Relaxed structures: R-3m SnSb2Te4(0001) on R-3m B(10-11)

4 cells of SnSb2Te4(0001) on 3 of B(10-11), with [11-20] along [2-31-1]; the film is strained by +1.6% and −2.1% in the plane and +0.4% along its normal. The learned potential PET-MAD placed the film on the substrate, for up to three pairs of terminations. DFT then relaxed up to 6 Å on each side of the interface, with the rest of the substrate held and the rest of the film rigid, and the same atoms of each slab alone.

The interface (144 B, 16 Sb, 8 Sn and 32 Te atoms), relaxed in r2SCAN+rVV10:
200
Lattice="-7.344 -4.4025 0 7.344 -4.4025 0 0 0 56" pbc="T T F"
B -2.446 -6.132 6.936
B 2.45 -6.132 6.936
B -4.895 -3.325 6.887
B 0.001 -3.325 6.887
B 4.897 -3.325 6.887
B 0.002 -1.73 6.936
B -0.899 -6.924 7.325
B 0.896 -6.925 7.323
B -3.347 -2.522 7.325
B -1.552 -2.523 7.323
B 1.549 -2.522 7.325
B 3.344 -2.523 7.323
B -3.322 -5.492 8.249
B -1.572 -5.492 8.25
B 1.574 -5.492 8.249
B 3.324 -5.492 8.25
B -5.786 -3.996 8.183
B -4.008 -3.996 8.184
B -0.89 -3.996 8.183
B 0.888 -3.996 8.184
B 4.006 -3.996 8.183
B 5.784 -3.996 8.184
B -0.874 -1.09 8.249
B 0.876 -1.09 8.25
B -1.005 -6.967 9.115
B 1.007 -6.967 9.115
B -3.453 -2.564 9.115
B -1.441 -2.565 9.115
B 1.443 -2.564 9.115
B 3.455 -2.565 9.115
B -4.896 -3.492 9.599
B 0 -3.492 9.599
B 4.896 -3.492 9.599
B -2.448 -6.112 9.685
B 2.448 -6.112 9.685
B 0 -1.71 9.685
B 0.001 -6.441 10.721
B -2.447 -2.038 10.721
B 2.449 -2.038 10.721
B -4.896 -4.636 10.815
B 0 -4.636 10.815
B 4.896 -4.636 10.815
B -3.453 -5.583 11.298
B -1.443 -5.583 11.298
B 1.443 -5.583 11.298
B 3.453 -5.583 11.298
B -1.005 -1.181 11.298
B 1.005 -1.181 11.298
B -0.871 -7.053 12.145
B 0.871 -7.053 12.145
B -3.319 -2.65 12.145
B -1.577 -2.65 12.145
B 1.577 -2.65 12.145
B 3.319 -2.65 12.145
B -5.767 -4.156 12.225
B -4.025 -4.156 12.225
B -0.871 -4.156 12.225
B 0.871 -4.156 12.225
B 4.025 -4.156 12.225
B 5.767 -4.156 12.225
B -3.453 -5.625 13.072
B -1.443 -5.625 13.072
B 1.443 -5.625 13.072
B 3.453 -5.625 13.072
B -1.005 -1.223 13.072
B 1.005 -1.223 13.072
B 0 -6.568 13.574
B -2.448 -2.166 13.574
B 2.448 -2.166 13.574
B -4.896 -4.781 13.665
B 0 -4.781 13.665
B 4.896 -4.781 13.665
B -2.448 -5.066 14.72
B 2.448 -5.066 14.72
B 0 -0.664 14.72
B 0 -7.682 14.812
B -2.448 -3.279 14.812
B 2.448 -3.279 14.812
B -5.901 -4.222 15.314
B -3.891 -4.222 15.314
B -1.005 -4.222 15.314
B 1.005 -4.222 15.314
B 3.891 -4.222 15.314
B 5.901 -4.222 15.314
B -0.871 -7.197 16.241
B 0.871 -7.197 16.241
B -3.319 -5.691 16.16
B -1.577 -5.691 16.16
B 1.577 -5.691 16.16
B 3.319 -5.691 16.16
B -3.319 -2.795 16.241
B -1.577 -2.795 16.241
B 1.577 -2.795 16.241
B 3.319 -2.795 16.241
B -0.871 -1.289 16.16
B 0.871 -1.289 16.16
B -5.901 -4.264 17.087
B -3.891 -4.264 17.087
B -1.005 -4.264 17.087
B 1.005 -4.264 17.087
B 3.891 -4.264 17.087
B 5.901 -4.264 17.087
B -2.441 -5.208 17.58
B 2.446 -5.204 17.582
B -0.007 -0.802 17.592
B 0.005 -7.826 17.688
B -2.447 -3.416 17.684
B 2.45 -3.416 17.681
B -4.894 -3.701 18.733
B -0.024 -3.702 18.729
B -2.427 -6.332 18.797
B 2.453 -6.321 18.811
B 4.912 -3.726 18.754
B -0.017 -1.905 18.838
B 1.006 -7.295 19.309
B 1.415 -2.862 19.279
B 3.473 -2.882 19.263
B -3.455 -2.835 19.312
B -1.02 -7.274 19.359
B -1.434 -2.859 19.357
B -4.012 -4.297 20.149
B 0.869 -4.332 20.133
B 1.549 -5.859 20.204
B -3.344 -5.833 20.159
B -1.592 -5.827 20.247
B -5.748 -4.34 20.209
B -0.866 -4.328 20.207
B 4.017 -4.32 20.205
B 3.306 -5.823 20.261
B 5.756 -4.321 20.276
B -0.865 -1.438 20.313
B 0.89 -1.446 20.253
B 1.556 -2.903 21.038
B 3.329 -2.895 21.017
B -0.94 -7.27 21.139
B 0.889 -7.331 21.089
B -3.334 -2.86 21.098
B -1.519 -2.916 21.141
B -2.568 -6.381 21.602
B 2.36 -6.43 21.644
B -4.81 -3.755 21.607
B 0.095 -3.803 21.588
B 4.837 -3.69 21.665
B 0.05 -2.083 21.698
Te -3.803 -5.262 23.115
Te 0.982 -5.217 23.205
Te 4.708 -4.455 23.844
Te 0.177 -1.174 23.753
Sb -2.176 -3.882 24.891
Sb 2.077 -3.195 24.929
Sb -1.026 -6.511 25.615
Sb -4.723 -2.95 26.036
Te 0.812 -4.724 27.529
Te -6.396 -4.657 27.606
Te -2.853 -6.881 27.764
Te -2.671 -2.275 27.831
Sn -0.25 -6.838 29.575
Sn -3.922 -4.636 29.575
Sn 3.422 -4.636 29.575
Sn -0.25 -2.435 29.575
Te 2.213 -6.838 31.462
Te -1.459 -4.637 31.462
Te 5.885 -4.637 31.462
Te 2.213 -2.436 31.462
Sb -2.672 -6.84 33.442
Sb -6.344 -4.639 33.442
Sb 1 -4.639 33.442
Sb -2.672 -2.438 33.442
Te -0.203 -6.839 35.104
Te -3.876 -4.638 35.104
Te 3.469 -4.638 35.104
Te -0.204 -2.437 35.104
Te 2.155 -6.838 38.198
Te -1.517 -4.637 38.198
Te 5.827 -4.637 38.198
Te 2.155 -2.436 38.198
Sb -2.722 -6.835 39.863
Sb -6.394 -4.634 39.863
Sb 0.95 -4.634 39.863
Sb -2.722 -2.432 39.863
Te -0.265 -6.838 41.846
Te -3.937 -4.637 41.846
Te 3.407 -4.637 41.846
Te -0.265 -2.435 41.846
Sn 2.198 -6.838 43.734
Sn -1.474 -4.636 43.734
Sn 5.87 -4.636 43.734
Sn 2.198 -2.435 43.734
Te -2.651 -6.836 45.612
Te -6.323 -4.635 45.612
Te 1.021 -4.635 45.612
Te -2.651 -2.433 45.612
Sb -0.159 -6.835 47.599
Sb -3.831 -4.633 47.599
Sb 3.513 -4.633 47.599
Sb -0.159 -2.432 47.599
Te 2.319 -6.835 49.267
Te -1.353 -4.634 49.267
Te 5.991 -4.634 49.267
Te 2.319 -2.433 49.267

The strained slab of R-3m SnSb2Te4(0001) alone (16 Sb, 8 Sn and 32 Te atoms), relaxed in r2SCAN+rVV10:
56
Lattice="-7.344 -4.4025 0 7.344 -4.4025 0 0 0 38.4" pbc="T T F"
Te -0.254 -7.011 6.585
Te -3.927 -4.81 6.584
Te 3.418 -4.81 6.585
Te -0.255 -2.608 6.584
Sb -1.407 -4.81 8.25
Sb 2.265 -2.608 8.249
Sb 2.265 -7.011 8.25
Sb 5.937 -4.81 8.25
Te -2.632 -7.011 10.229
Te -6.304 -4.81 10.228
Te 1.04 -4.81 10.229
Te -2.632 -2.609 10.228
Sn -0.114 -7.012 12.121
Sn -3.786 -4.81 12.121
Sn 3.558 -4.81 12.121
Sn -0.114 -2.609 12.121
Te 2.349 -7.012 14.008
Te -1.323 -4.811 14.008
Te 6.021 -4.811 14.008
Te 2.349 -2.61 14.008
Sb -2.536 -7.014 15.988
Sb -6.208 -4.813 15.988
Sb 1.136 -4.813 15.988
Sb -2.536 -2.612 15.988
Te -0.068 -7.013 17.65
Te -3.74 -4.812 17.65
Te 3.604 -4.812 17.65
Te -0.068 -2.611 17.65
Te 2.29 -7.012 20.744
Te -1.382 -4.811 20.744
Te 5.962 -4.811 20.744
Te 2.29 -2.61 20.744
Sb -2.586 -7.009 22.41
Sb -6.258 -4.808 22.41
Sb 1.086 -4.808 22.41
Sb -2.586 -2.606 22.41
Te -0.129 -7.012 24.392
Te -3.801 -4.811 24.392
Te 3.543 -4.811 24.392
Te -0.129 -2.609 24.392
Sn 2.334 -7.012 26.28
Sn -1.338 -4.81 26.28
Sn 6.006 -4.81 26.28
Sn 2.334 -2.609 26.28
Te -2.516 -7.01 28.158
Te -6.188 -4.809 28.158
Te 1.156 -4.809 28.158
Te -2.516 -2.607 28.158
Sb -0.023 -7.009 30.145
Sb -3.695 -4.807 30.145
Sb 3.649 -4.807 30.145
Sb -0.023 -2.606 30.145
Te 2.455 -7.009 31.812
Te -1.217 -4.808 31.812
Te 6.127 -4.808 31.812
Te 2.455 -2.607 31.812
